Relaxed point defects in Cu9SbAs2S12 (I-42m)

Each is one defect in a periodic cell, named by the atoms that it adds and removes. Nearby atoms may have rearranged, and its site needn't be the most stable one. Unless it was free, the lattice is the bulk crystal's, which may come from another functional.

One interstitial As atom (As9Cu36S48Sb4, charge +1), loosely relaxed in r2SCAN:
97
Lattice="0 10.5899 0 10.5899 5.295 0 2.6475 -2.6475 -15.8647" pbc="T T T"
Sb 5.314 0.031 -15.862
Cu 7.927 2.67 -15.793
Sb 5.316 5.255 -15.849
Sb 10.563 5.314 -15.847
Cu 13.143 8.015 -15.784
S 6.675 6.703 -14.457
S 3.95 -1.338 -14.397
S 6.647 1.419 -14.383
S 3.921 3.921 -14.368
S 9.169 3.94 -14.397
S 8.957 9.225 -14.352
As 11.148 9.738 -14.374
S 11.963 6.606 -14.346
S 11.969 12.171 -14.304
Cu 10.324 7.698 -13.151
Cu 7.856 5.292 -13.127
Cu 2.802 5.449 -13.121
Cu 5.297 7.918 -13.127
Cu 2.699 0.006 -13.038
Cu 5.257 2.624 -13.05
Cu 10.546 2.747 -13.037
Cu 7.814 10.637 -13.017
S 11.575 9.538 -12.199
S 6.566 3.987 -11.794
S 11.935 3.998 -11.76
S 6.563 9.234 -11.756
S 9.167 12.007 -11.829
S 3.997 1.306 -11.723
S 9.207 6.477 -11.715
S 4.046 6.627 -11.734
Cu 10.486 10.665 -10.553
As 2.625 2.686 -10.496
As 7.88 2.673 -10.494
As 2.64 7.923 -10.501
As 7.935 7.931 -10.511
Cu 5.283 5.246 -10.396
Cu 10.642 5.269 -10.39
Cu 5.278 10.56 -10.418
S 6.639 1.307 -9.168
S 9.24 3.913 -9.175
S 6.657 6.641 -9.174
S 3.935 9.211 -9.16
S 9.299 9.23 -9.225
S 11.928 11.858 -9.224
S 4.031 3.853 -9.112
S 12.021 6.583 -9.13
Cu 2.675 5.238 -7.946
Cu 7.947 5.273 -7.927
Cu 5.304 7.932 -7.919
Cu 10.625 7.91 -7.945
Cu 7.979 10.543 -7.934
Cu 10.602 13.184 -7.94
Cu 2.681 -0.059 -7.84
Cu 5.377 2.599 -7.829
S 1.315 3.966 -6.657
S 3.996 6.581 -6.654
S 9.291 6.593 -6.657
S 6.603 9.281 -6.657
S 4.007 1.282 -6.621
S 6.647 3.988 -6.592
S 1.308 9.22 -6.632
S 9.3 11.863 -6.633
Cu 2.637 2.614 -5.351
As 10.618 5.304 -5.366
Cu 2.707 7.943 -5.352
Cu 7.958 7.95 -5.384
As 5.277 5.275 -5.329
As 5.306 10.568 -5.311
As 10.61 10.554 -5.335
Cu 7.96 13.178 -5.335
S 9.296 4.001 -4.074
S 1.389 6.564 -4.08
S 6.574 6.663 -4.092
S 9.288 9.226 -4.068
S 1.32 1.316 -4.007
S 3.947 3.961 -4.044
S 3.98 9.268 -4.008
S 6.616 11.882 -4.013
Cu 5.29 2.622 -2.795
Cu 7.836 5.33 -2.822
Cu 7.918 10.514 -2.812
Cu 10.637 13.151 -2.842
Cu 2.641 5.259 -2.714
Cu 5.283 7.915 -2.729
Cu 10.632 7.985 -2.734
Cu 2.653 10.592 -2.741
S 9.346 11.712 -1.577
S 6.395 4.066 -1.457
S 9.308 6.628 -1.461
S 6.543 9.318 -1.458
S 4.017 11.867 -1.46
S 1.239 4.062 -1.366
S 4.032 6.536 -1.429
S 1.316 9.296 -1.426
Sb 8.75 14.101 -1.02
Cu 5.314 10.611 -0.083
Cu 0.078 0.095 -0.001

S in place of one Cu atom (As8Cu35S49Sb4, charge +3), loosely relaxed in r2SCAN:
96
Lattice="0 10.5899 0 10.5899 5.295 0 2.6475 -2.6475 -15.8647" pbc="T T T"
Cu 7.931 2.643 -15.861
Sb 5.278 5.244 -15.862
S 4.078 -1.6 -14.743
S 11.842 6.779 -14.603
S 9.232 3.926 -14.462
S 6.716 6.618 -14.477
S 9.155 9.259 -14.491
S 11.989 12.012 -14.451
S 6.635 1.372 -14.445
S 3.867 3.861 -14.405
Cu 5.362 7.914 -13.2
Cu 10.514 7.964 -13.218
Cu 5.201 2.527 -13.078
Cu 10.682 2.776 -13.116
Cu 7.908 5.232 -13.14
Cu 2.631 5.307 -13.132
Cu 7.981 10.667 -13.141
S 2.94 -0.117 -12.568
S 4.017 6.612 -11.879
S 9.237 6.614 -11.894
S 6.678 9.245 -11.886
S 11.791 9.333 -11.888
S 9.312 12.006 -11.869
S 6.556 3.915 -11.848
S 11.912 4.035 -11.61
S 4.087 1.192 -11.518
As 7.954 7.92 -10.559
As 7.941 2.667 -10.536
As 2.526 2.828 -10.502
Cu 5.277 5.264 -10.505
Cu 10.533 10.634 -10.51
Cu 10.492 5.43 -10.426
As 2.732 7.815 -10.444
Cu 5.502 10.36 -10.32
S 6.671 1.371 -9.177
S 3.922 4.003 -9.16
S 9.235 3.964 -9.197
S 6.639 6.629 -9.243
S 11.932 6.71 -9.179
S 9.232 9.255 -9.234
S 11.914 11.904 -9.175
S 3.945 9.21 -9.125
Cu 2.633 0.023 -7.922
Cu 5.294 2.674 -7.931
Cu 7.934 5.308 -7.931
Cu 5.356 7.929 -7.917
Cu 10.537 7.968 -7.924
Cu 7.95 10.573 -7.927
Cu 10.58 13.241 -7.924
Cu 2.625 5.309 -7.844
S 3.993 1.32 -6.653
S 1.29 9.299 -6.655
S 1.289 3.963 -6.624
S 6.599 4.004 -6.649
S 4.002 6.626 -6.632
S 9.258 6.618 -6.631
S 6.626 9.281 -6.626
S 9.286 11.896 -6.641
Cu 7.954 2.667 -5.365
Cu 2.646 7.959 -5.363
Cu 2.644 2.622 -5.344
As 5.286 5.297 -5.336
As 10.578 5.309 -5.335
Cu 7.946 7.939 -5.314
As 5.301 10.596 -5.343
As 10.591 10.587 -5.331
S 3.964 9.287 -4.055
S 6.63 11.916 -4.058
S 1.317 1.308 -4.015
S 3.969 3.981 -4.041
S 9.263 3.989 -4.04
S 1.33 6.612 -4.047
S 6.598 6.605 -4.026
S 9.268 9.291 -4.014
Cu 5.325 2.675 -2.806
Cu 2.652 5.295 -2.752
Cu 7.938 5.298 -2.753
Cu 5.255 7.926 -2.791
Cu 10.6 7.951 -2.773
Cu 10.589 13.223 -2.808
Cu 2.657 10.588 -2.737
Cu 7.934 10.6 -2.738
S 1.269 4.031 -1.463
S 9.3 6.591 -1.487
S 1.283 9.26 -1.5
S 6.516 9.318 -1.501
S 4.074 11.873 -1.507
S 9.312 11.894 -1.481
S 6.549 4.05 -1.448
S 4.031 6.545 -1.446
Cu 10.529 5.232 -0.163
Sb 2.672 2.621 -0.077
Sb 7.916 7.987 -0.054
Cu 10.586 10.616 -0.078
Cu 5.284 10.579 -0.046
Sb 7.94 13.272 -0.021

S in place of one Cu atom (As8Cu35S49Sb4, charge +1), loosely relaxed in r2SCAN:
96
Lattice="0 10.5899 0 10.5899 5.295 0 2.6475 -2.6475 -15.8647" pbc="T T T"
Cu 2.659 2.667 -15.855
Cu 7.949 2.69 -15.86
Sb 10.601 5.336 -15.851
Cu 7.96 7.962 -15.859
S 3.954 -1.355 -14.458
S 3.965 3.926 -14.472
S 9.27 9.207 -14.456
S 6.742 1.373 -14.449
S 9.248 3.923 -14.439
S 6.703 6.676 -14.443
S 12.017 6.681 -14.425
S 12.002 11.99 -14.442
Cu 5.368 2.687 -13.208
Cu 2.709 5.301 -13.195
Cu 5.314 7.953 -13.165
Cu 7.998 10.578 -13.156
Cu 2.717 0.042 -13.13
Cu 10.615 2.643 -13.123
Cu 7.972 5.298 -13.143
Cu 10.688 7.987 -13.136
S 4.049 1.402 -11.913
S 6.659 3.961 -11.878
S 11.989 3.976 -11.871
S 4.017 6.6 -11.905
S 9.308 6.654 -11.921
S 6.692 9.24 -11.884
S 12.063 9.256 -11.872
S 9.305 11.885 -11.853
Cu 10.374 5.063 -10.757
As 7.861 2.52 -10.585
Cu 5.366 5.314 -10.562
As 2.738 7.9 -10.569
As 7.983 7.938 -10.556
Cu 10.674 10.515 -10.577
Cu 5.29 10.572 -10.629
As 2.681 2.555 -10.467
S 4.149 9.083 -9.376
S 9.121 3.799 -9.278
S 4.069 3.966 -9.3
S 12.024 11.828 -9.28
S 6.583 1.242 -9.238
S 6.735 6.591 -9.239
S 9.311 9.263 -9.232
S 11.012 6.187 -8.892
Cu 10.498 13.006 -8.122
S 1.942 -0.024 -8.04
Cu 5.323 2.632 -7.969
Cu 2.711 5.194 -7.964
Cu 7.971 5.255 -7.88
Cu 5.369 7.858 -7.932
Cu 7.952 10.556 -7.944
Cu 10.362 8.003 -7.682
S 1.285 8.999 -6.913
S 4.041 6.539 -6.655
S 1.331 3.97 -6.647
S 6.625 3.955 -6.618
S 6.575 9.294 -6.637
S 9.246 11.888 -6.618
S 4.101 1.39 -6.528
S 9.099 6.612 -6.387
Cu 2.708 7.991 -5.463
Cu 2.671 2.661 -5.28
Cu 7.976 2.678 -5.282
As 5.334 5.282 -5.317
As 10.608 10.61 -5.322
As 5.325 10.666 -5.305
As 10.546 5.339 -5.175
Cu 7.835 8.047 -5.208
S 1.344 6.696 -4.076
S 3.936 9.337 -4.061
S 3.992 4.027 -3.991
S 9.289 9.319 -3.978
S 6.651 11.932 -3.967
S 1.282 1.451 -3.928
S 9.198 4.041 -3.89
S 6.563 6.651 -3.944
Cu 5.308 2.68 -2.732
Cu 2.659 5.385 -2.747
Cu 5.238 8.036 -2.744
Cu 7.947 10.613 -2.697
Cu 2.64 10.675 -2.747
Cu 10.613 13.282 -2.748
Cu 7.857 5.361 -2.638
Cu 10.578 8.044 -2.628
S 6.546 4.027 -1.389
S 1.32 4.111 -1.416
S 4.055 6.6 -1.434
S 9.321 6.601 -1.414
S 6.564 9.344 -1.432
S 1.287 9.37 -1.446
S 4.064 11.87 -1.426
S 9.367 11.873 -1.431
Cu 0.015 0.03 -0.004
Sb 2.687 2.673 -0.019
Sb 2.667 7.982 -0.028
Sb 7.986 13.244 -0.009

S in place of one Sb atom (As8Cu36S49Sb3, charge +1), loosely relaxed in r2SCAN:
96
Lattice="0 10.5899 0 10.5899 5.295 0 2.6475 -2.6475 -15.8647" pbc="T T T"
Cu 2.718 2.721 -15.854
Cu 7.868 7.914 -15.855
Sb 10.554 10.591 -15.862
S 5.292 5.314 -15.838
S 4.011 3.961 -14.488
S 6.652 6.549 -14.518
S 11.999 6.711 -14.456
S 3.925 -1.383 -14.434
S 6.669 1.398 -14.434
S 9.227 3.936 -14.436
S 9.177 9.185 -14.444
S 11.962 11.96 -14.434
Cu 2.711 5.273 -13.201
Cu 5.358 7.865 -13.228
Cu 2.641 0.016 -13.141
Cu 10.581 2.639 -13.134
Cu 5.273 2.674 -13.146
Cu 7.926 5.307 -13.131
Cu 10.588 7.94 -13.135
Cu 7.932 10.596 -13.142
S 3.966 1.336 -11.853
S 11.92 3.973 -11.857
S 3.982 6.625 -11.858
S 9.263 6.618 -11.86
S 6.614 9.234 -11.869
S 11.941 9.273 -11.877
S 6.626 3.963 -11.837
S 9.253 11.91 -11.846
As 2.646 2.653 -10.552
As 2.649 7.934 -10.566
As 7.934 7.931 -10.555
As 7.941 2.635 -10.541
Cu 5.29 5.277 -10.505
Cu 10.576 5.275 -10.514
Cu 5.287 10.571 -10.548
Cu 10.593 10.571 -10.533
S 6.633 1.334 -9.229
S 3.946 3.948 -9.213
S 9.241 3.934 -9.212
S 6.638 6.642 -9.217
S 11.934 6.639 -9.233
S 3.943 9.239 -9.234
S 9.241 9.237 -9.238
S 11.936 11.937 -9.23
Cu 2.653 -0.007 -7.937
Cu 5.297 2.643 -7.932
Cu 2.642 5.288 -7.931
Cu 7.943 5.284 -7.935
Cu 10.59 7.944 -7.939
Cu 5.293 7.955 -7.932
Cu 7.943 10.574 -7.94
Cu 10.597 13.236 -7.926
S 3.99 6.602 -6.652
S 3.988 1.309 -6.627
S 1.3 3.987 -6.644
S 6.591 3.997 -6.634
S 9.28 6.605 -6.64
S 1.306 9.29 -6.642
S 6.609 9.278 -6.639
S 9.285 11.885 -6.648
Cu 7.959 2.653 -5.358
Cu 2.653 7.934 -5.355
Cu 2.661 2.667 -5.335
As 5.287 5.303 -5.315
As 10.591 5.297 -5.322
Cu 7.934 7.919 -5.331
As 5.303 10.585 -5.322
As 10.593 10.592 -5.317
S 1.331 1.305 -4.026
S 3.959 4.029 -3.988
S 9.271 3.983 -4.016
S 1.312 6.625 -4.019
S 6.582 6.624 -3.984
S 3.986 9.271 -4.027
S 9.276 9.272 -4.021
S 6.612 11.918 -4.026
Cu 5.303 2.673 -2.745
Cu 7.951 5.306 -2.734
Cu 2.671 5.38 -2.66
Cu 5.257 7.922 -2.669
Cu 10.606 7.94 -2.744
Cu 2.633 10.553 -2.716
Cu 7.948 10.594 -2.739
Cu 10.615 13.273 -2.712
S 4.028 11.863 -1.459
S 1.277 4.031 -1.427
S 6.534 4.071 -1.428
S 9.361 6.542 -1.423
S 1.306 9.292 -1.442
S 6.58 9.325 -1.418
S 9.31 11.875 -1.432
S 3.95 6.673 -1.317
Sb 2.657 2.643 0.001
Cu 5.257 5.361 -0.012
Sb 7.977 7.95 -0.004
Cu 0.069 10.51 -0.019

S in place of one As atom (As7Cu36S49Sb4, charge +1), loosely relaxed in r2SCAN:
96
Lattice="0 10.5899 0 10.5899 5.295 0 2.6475 -2.6475 -15.8647" pbc="T T T"
Cu 2.653 -2.633 -15.862
Cu 7.942 7.963 -15.857
Sb 10.593 10.602 -15.86
S 11.974 6.705 -14.458
S 3.911 -1.364 -14.43
S 6.672 1.394 -14.435
S 3.904 3.949 -14.414
S 9.188 3.932 -14.438
S 6.67 6.687 -14.429
S 9.211 9.223 -14.428
S 11.968 11.987 -14.427
Cu 2.629 0.023 -13.139
Cu 5.28 2.644 -13.135
Cu 10.57 2.66 -13.135
Cu 2.642 5.33 -13.089
Cu 7.934 5.315 -13.131
Cu 5.29 7.938 -13.126
Cu 10.586 7.935 -13.136
Cu 7.932 10.601 -13.133
S 11.865 4.031 -11.951
S 6.614 3.971 -11.856
S 3.965 1.326 -11.85
S 9.271 6.614 -11.841
S 3.963 6.663 -11.793
S 6.628 9.261 -11.833
S 11.917 9.25 -11.836
S 9.245 11.921 -11.83
S 2.693 7.942 -10.58
As 2.649 2.641 -10.533
As 7.935 2.654 -10.535
Cu 10.613 5.244 -10.55
Cu 5.29 5.279 -10.507
As 7.939 7.92 -10.548
Cu 5.271 10.578 -10.504
Cu 10.591 10.57 -10.487
S 3.999 9.189 -9.255
S 6.641 1.329 -9.225
S 9.258 3.941 -9.215
S 3.943 3.951 -9.205
S 6.638 6.624 -9.215
S 11.934 6.628 -9.23
S 9.237 9.229 -9.226
S 11.876 11.841 -9.158
Cu 2.692 -0.06 -8.014
Cu 5.297 2.64 -7.941
Cu 2.613 5.285 -7.92
Cu 7.948 5.273 -7.937
Cu 5.297 7.935 -7.92
Cu 10.589 7.937 -7.938
Cu 7.947 10.574 -7.928
Cu 10.608 13.2 -7.942
S 3.982 1.28 -6.658
S 3.982 6.588 -6.653
S 1.318 9.281 -6.666
S 1.301 3.954 -6.625
S 6.598 3.98 -6.649
S 9.284 6.598 -6.647
S 6.609 9.273 -6.647
S 9.274 11.887 -6.637
Cu 2.658 2.623 -5.355
Cu 7.949 2.647 -5.355
Cu 2.654 7.934 -5.355
As 5.299 5.29 -5.327
As 10.598 5.285 -5.341
Cu 7.936 7.921 -5.345
As 5.295 10.584 -5.33
As 10.593 10.583 -5.323
S 1.314 1.305 -4.024
S 3.981 3.973 -4.028
S 9.28 3.979 -4.026
S 1.324 6.614 -4.019
S 6.617 6.6 -4.012
S 3.976 9.269 -4.023
S 9.272 9.263 -4.024
S 6.616 11.902 -4.028
Cu 5.303 2.643 -2.741
Cu 2.657 5.291 -2.735
Cu 7.958 5.292 -2.729
Cu 5.306 7.943 -2.741
Cu 10.605 7.943 -2.738
Cu 2.658 10.594 -2.733
Cu 7.952 10.588 -2.737
Cu 10.601 13.24 -2.737
S 1.268 4.039 -1.422
S 6.557 4.034 -1.44
S 4.027 6.572 -1.433
S 9.331 6.566 -1.437
S 1.263 9.339 -1.437
S 6.554 9.338 -1.428
S 4.04 11.854 -1.442
S 9.322 11.869 -1.441
Sb 2.656 2.648 0.001
Cu 0.007 5.332 -0.001
Cu 5.3 5.306 -0.004
Sb 7.944 7.95 -0.001
Sb 2.641 7.953 0.001

Cu in place of one S atom (As8Cu37S47Sb4, charge +1), loosely relaxed in r2SCAN:
96
Lattice="0 10.5899 0 10.5899 5.295 0 2.6475 -2.6475 -15.8647" pbc="T T T"
Sb 5.096 -0.168 -15.686
Sb 10.726 10.732 -15.692
S 6.615 1.343 -14.513
S 6.676 6.688 -14.472
S 11.973 6.683 -14.481
S 9.181 9.179 -14.52
S 3.851 3.922 -14.442
S 9.215 3.858 -14.43
Cu 3.61 -1.632 -14.285
S 12.695 12.669 -14.174
Cu 5.277 2.634 -13.195
Cu 10.594 7.976 -13.169
Cu 7.953 10.593 -13.225
Cu 10.719 2.677 -13.136
Cu 7.946 5.307 -13.138
Cu 2.714 5.409 -13.125
Cu 2.345 0.228 -12.878
Cu 5.507 7.688 -12.886
S 6.633 3.943 -11.863
S 6.643 9.305 -11.852
S 11.924 9.331 -11.921
S 9.3 11.919 -11.948
S 3.988 1.343 -11.83
S 9.272 6.637 -11.841
S 11.865 4.017 -11.673
S 4.044 6.575 -11.659
As 7.982 2.644 -10.587
As 2.654 2.708 -10.565
Cu 10.593 10.624 -10.578
As 2.678 7.958 -10.471
As 7.966 7.962 -10.548
Cu 5.296 10.572 -10.51
Cu 5.395 5.217 -10.418
Cu 10.553 5.371 -10.416
S 6.679 1.355 -9.256
S 9.271 9.264 -9.251
S 3.956 3.939 -9.188
S 9.236 3.942 -9.201
S 6.687 6.67 -9.19
S 11.964 6.712 -9.207
S 3.963 9.269 -9.175
S 11.938 11.934 -9.218
Cu 2.634 0.018 -7.927
Cu 5.322 2.628 -7.947
Cu 2.642 5.291 -7.926
Cu 7.945 5.274 -7.925
Cu 5.307 7.951 -7.927
Cu 10.579 7.963 -7.929
Cu 7.952 10.576 -7.95
Cu 10.595 13.238 -7.931
S 4.007 1.308 -6.651
S 3.997 6.599 -6.654
S 1.292 3.994 -6.637
S 6.599 3.977 -6.644
S 9.293 6.594 -6.647
S 1.309 9.29 -6.644
S 6.617 9.29 -6.643
S 9.288 11.89 -6.644
Cu 2.644 2.624 -5.361
Cu 2.639 7.915 -5.351
Cu 7.94 7.92 -5.352
As 5.276 5.275 -5.342
As 10.58 5.282 -5.324
As 5.302 10.589 -5.339
As 10.582 10.587 -5.328
Cu 7.928 13.206 -5.346
S 1.296 1.327 -4.032
S 3.951 3.971 -4.041
S 9.256 3.958 -4.03
S 1.308 6.589 -4.018
S 6.593 6.575 -4.049
S 3.976 9.292 -4.049
S 9.261 9.287 -4.038
S 6.573 11.91 -4.005
Cu 5.276 7.916 -2.802
Cu 10.62 8.001 -2.756
Cu 7.884 10.578 -2.75
Cu 2.677 10.653 -2.774
Cu 5.235 2.635 -2.743
Cu 7.868 5.206 -2.739
Cu 2.666 5.285 -2.731
Cu 10.513 13.155 -2.743
S 9.261 6.594 -1.584
S 1.312 9.263 -1.583
S 6.524 9.283 -1.455
S 6.547 3.921 -1.422
S 1.323 3.988 -1.393
S 4.032 6.562 -1.429
S 9.22 11.84 -1.428
S 3.939 11.924 -1.384
Cu 10.398 5.1 -0.44
Cu 5.281 10.615 -0.085
Cu 10.601 10.612 -0.08
Cu 5.3 5.242 -0.022
Sb 2.615 7.926 -0.012
Sb 7.914 7.906 -0.018

Cu in place of one S atom (As8Cu37S47Sb4, charge +3), relaxed in r2SCAN:
96
Lattice="0 10.5899 0 10.5899 5.295 0 2.6475 -2.6475 -15.8647" pbc="T T T"
Sb 5.287 5.292 -15.859
Sb 10.55 5.278 -15.863
Sb 5.016 -0.275 -15.637
S 6.594 1.281 -14.533
S 6.7 6.71 -14.465
S 11.964 6.715 -14.482
S 9.232 9.224 -14.474
S 3.919 3.895 -14.432
S 9.147 3.889 -14.449
S 12.047 12.057 -14.368
Cu 3.064 8.371 -13.572
Cu 5.327 2.594 -13.197
Cu 7.934 10.602 -13.215
Cu 10.486 2.624 -13.142
Cu 2.637 5.219 -13.135
Cu 7.936 5.315 -13.133
Cu 10.585 7.946 -13.138
Cu 2.416 0.238 -12.942
Cu 5.507 7.72 -12.903
S 6.634 3.939 -11.867
S 11.949 3.914 -11.901
S 3.915 6.648 -11.866
S 4.002 1.349 -11.829
S 9.257 6.635 -11.846
S 6.658 9.301 -11.834
S 11.895 9.272 -11.823
S 9.23 11.898 -11.84
As 7.95 2.663 -10.551
Cu 10.636 5.311 -10.557
As 2.655 2.68 -10.543
Cu 5.343 5.304 -10.545
As 7.967 7.947 -10.529
Cu 5.317 10.593 -10.501
Cu 10.571 10.606 -10.496
As 2.662 7.964 -10.429
S 9.287 3.969 -9.253
S 6.666 1.38 -9.214
S 3.96 3.989 -9.243
S 6.649 6.648 -9.22
S 11.954 6.656 -9.234
S 9.249 9.243 -9.202
S 3.982 9.283 -9.17
S 11.934 11.936 -9.189
Cu 2.644 0.018 -7.919
Cu 5.294 2.67 -7.948
Cu 2.648 5.29 -7.914
Cu 7.954 5.273 -7.95
Cu 5.312 7.95 -7.922
Cu 10.598 7.941 -7.934
Cu 7.943 10.591 -7.936
Cu 10.584 13.249 -7.925
S 4.007 1.321 -6.646
S 1.304 3.988 -6.639
S 6.609 3.99 -6.647
S 4.014 6.596 -6.634
S 9.296 6.591 -6.649
S 1.308 9.294 -6.635
S 6.608 9.301 -6.629
S 9.291 11.897 -6.636
Cu 2.65 2.636 -5.357
Cu 2.657 7.938 -5.351
Cu 7.964 7.942 -5.359
Cu 7.946 2.644 -5.348
As 5.312 5.293 -5.321
As 10.59 5.294 -5.318
As 5.301 10.601 -5.323
As 10.599 10.6 -5.322
S 1.316 1.324 -4.021
S 3.974 3.975 -4.031
S 9.279 3.972 -4.022
S 1.338 6.602 -4.014
S 6.621 6.624 -4.022
S 3.98 9.301 -4.03
S 9.294 9.279 -4.029
S 6.599 11.917 -4.006
Cu 5.296 7.955 -2.757
Cu 7.953 10.584 -2.756
Cu 5.251 2.648 -2.733
Cu 2.667 5.28 -2.733
Cu 7.946 5.29 -2.738
Cu 10.662 7.991 -2.735
Cu 2.685 10.662 -2.74
Cu 10.596 13.217 -2.743
S 6.557 4.02 -1.46
S 9.33 6.61 -1.472
S 1.304 9.332 -1.471
S 9.336 11.833 -1.456
S 1.366 3.966 -1.374
S 4.023 6.582 -1.444
S 6.563 9.334 -1.438
S 3.954 11.946 -1.37
Cu 10.418 15.726 -0.193
Cu 0.062 5.28 -0.055
Cu 5.288 10.65 -0.054
Cu 5.23 5.235 -0.031
Sb 7.973 13.253 -0.038

Cu in place of one S atom (As8Cu37S47Sb4, charge -1), loosely relaxed in r2SCAN:
96
Lattice="0 10.5899 0 10.5899 5.295 0 2.6475 -2.6475 -15.8647" pbc="T T T"
Sb 5.098 -0.173 -15.686
Sb 10.716 10.724 -15.691
S 6.613 1.323 -14.51
S 6.65 6.701 -14.476
S 11.987 6.661 -14.471
S 9.186 9.163 -14.529
S 3.866 3.921 -14.416
S 9.176 3.891 -14.449
Cu 3.592 -1.665 -14.305
S 12.66 12.664 -14.188
Cu 5.293 2.628 -13.183
Cu 10.675 2.691 -13.177
Cu 10.6 7.974 -13.19
Cu 7.966 10.586 -13.228
Cu 7.933 5.326 -13.14
Cu 2.69 5.412 -13.114
Cu 2.348 0.201 -12.874
Cu 5.489 7.698 -12.882
S 9.301 11.915 -11.962
S 6.633 3.948 -11.86
S 6.643 9.308 -11.855
S 11.907 9.335 -11.933
S 3.986 1.33 -11.846
S 9.27 6.639 -11.844
S 11.843 4.017 -11.678
S 4.041 6.572 -11.655
As 7.995 2.643 -10.601
As 2.644 2.703 -10.579
As 7.961 7.957 -10.554
Cu 10.594 10.632 -10.581
As 2.666 7.964 -10.482
Cu 5.296 10.574 -10.509
Cu 5.404 5.231 -10.412
Cu 10.557 5.374 -10.41
S 6.681 1.361 -9.263
S 9.265 9.268 -9.26
S 3.957 3.932 -9.202
S 9.227 3.944 -9.2
S 6.698 6.669 -9.18
S 11.956 6.716 -9.201
S 3.959 9.267 -9.177
S 11.942 11.937 -9.213
Cu 7.951 10.583 -7.957
Cu 2.632 0.022 -7.928
Cu 5.318 2.63 -7.945
Cu 2.649 5.282 -7.932
Cu 7.949 5.276 -7.891
Cu 5.309 7.947 -7.929
Cu 10.571 7.976 -7.928
Cu 10.592 13.242 -7.931
S 4.008 1.308 -6.653
S 3.99 6.599 -6.661
S 6.627 9.28 -6.652
S 1.299 3.991 -6.643
S 6.596 3.974 -6.643
S 9.295 6.603 -6.646
S 1.314 9.286 -6.647
S 9.283 11.893 -6.647
Cu 2.654 2.634 -5.358
Cu 2.641 7.917 -5.351
As 5.273 5.279 -5.334
As 10.586 5.282 -5.321
Cu 7.943 7.919 -5.339
As 5.313 10.582 -5.343
As 10.584 10.587 -5.329
Cu 7.924 13.209 -5.343
S 1.309 1.324 -4.033
S 3.967 3.973 -4.03
S 9.26 3.96 -4.031
S 1.309 6.585 -4.025
S 6.598 6.573 -4.042
S 3.986 9.281 -4.049
S 9.265 9.289 -4.037
S 6.575 11.904 -4.009
Cu 5.285 7.911 -2.773
Cu 10.639 8.01 -2.761
Cu 2.705 10.653 -2.773
Cu 5.259 2.632 -2.726
Cu 7.89 5.211 -2.728
Cu 2.661 5.276 -2.72
Cu 7.905 10.598 -2.738
Cu 10.51 13.15 -2.737
S 9.272 6.608 -1.585
S 1.315 9.268 -1.604
S 6.53 9.302 -1.465
S 6.561 3.93 -1.415
S 1.319 3.994 -1.37
S 4.034 6.551 -1.425
S 9.231 11.847 -1.399
S 3.952 11.922 -1.381
Cu 10.4 5.094 -0.466
Cu 5.265 10.599 -0.077
Cu 5.296 5.231 -0.023
Sb 2.601 7.914 -0.022
Sb 7.907 7.913 -0.028
Cu 10.592 10.618 -0.029

Cu in place of one S atom (As8Cu37S47Sb4, charge -3), loosely relaxed in r2SCAN:
96
Lattice="0 10.5899 0 10.5899 5.295 0 2.6475 -2.6475 -15.8647" pbc="T T T"
Sb 5.093 -0.193 -15.655
Sb 10.72 10.691 -15.676
S 6.605 1.329 -14.503
S 6.646 6.684 -14.48
S 11.976 6.666 -14.473
S 9.149 9.15 -14.542
S 3.848 3.912 -14.421
S 9.175 3.878 -14.439
Cu 3.599 -1.649 -14.22
S 12.645 12.68 -14.197
Cu 5.282 2.633 -13.155
Cu 10.572 7.969 -13.2
Cu 7.952 10.59 -13.23
Cu 10.675 2.688 -13.148
Cu 7.93 5.325 -13.134
Cu 2.645 5.421 -13.142
Cu 2.334 0.213 -12.865
Cu 5.5 7.673 -12.875
S 11.85 9.381 -12.005
S 9.312 11.897 -11.98
S 3.996 1.297 -11.868
S 6.61 3.963 -11.874
S 9.282 6.626 -11.854
S 6.621 9.315 -11.888
S 11.813 4.032 -11.683
S 4.038 6.535 -11.692
As 7.979 2.635 -10.585
As 2.637 2.716 -10.573
Cu 10.597 10.626 -10.588
As 2.671 7.963 -10.488
As 7.963 7.959 -10.535
Cu 5.296 10.581 -10.517
Cu 5.405 5.254 -10.417
Cu 10.549 5.39 -10.391
S 6.647 1.32 -9.236
S 4.004 3.965 -9.177
S 9.26 3.97 -9.179
S 6.679 6.621 -9.151
S 11.936 6.678 -9.166
S 3.994 9.28 -9.179
S 9.299 9.294 -9.247
S 11.92 11.913 -9.22
Cu 2.634 -0.003 -7.91
Cu 5.322 2.631 -7.925
Cu 2.647 5.288 -7.925
Cu 7.962 5.26 -7.857
Cu 5.309 7.941 -7.915
Cu 10.571 7.976 -7.91
Cu 7.949 10.57 -7.932
Cu 10.596 13.237 -7.922
S 3.989 1.31 -6.655
S 1.31 3.986 -6.632
S 6.614 3.954 -6.613
S 3.979 6.608 -6.647
S 9.277 6.618 -6.622
S 1.327 9.253 -6.622
S 6.632 9.261 -6.632
S 9.278 11.895 -6.641
Cu 2.641 2.62 -5.347
As 5.269 5.268 -5.336
As 10.586 5.278 -5.326
Cu 2.644 7.901 -5.301
Cu 7.93 7.917 -5.293
As 5.299 10.576 -5.338
As 10.577 10.575 -5.322
Cu 7.938 13.191 -5.299
S 1.303 1.312 -4.022
S 9.268 3.948 -4.018
S 3.957 3.958 -4.027
S 1.306 6.561 -3.999
S 6.583 6.558 -4.025
S 3.982 9.265 -4.023
S 9.263 9.275 -4.011
S 6.562 11.9 -3.99
Cu 5.244 7.87 -2.752
Cu 2.665 10.614 -2.768
Cu 5.225 2.615 -2.719
Cu 2.643 5.233 -2.707
Cu 7.869 5.175 -2.734
Cu 10.621 7.986 -2.735
Cu 7.864 10.565 -2.736
Cu 10.516 13.14 -2.733
S 9.254 6.578 -1.589
S 1.287 9.257 -1.576
S 6.498 9.277 -1.459
S 6.558 3.902 -1.401
S 1.31 3.955 -1.352
S 4.012 6.516 -1.413
S 9.215 11.824 -1.419
S 3.913 11.904 -1.382
Cu 10.4 5.112 -0.445
Cu 5.234 10.582 -0.09
Cu 10.58 10.591 -0.052
Cu 5.301 5.226 -0.01
Sb 2.591 7.894 -0.01
Sb 7.898 7.898 -0.022
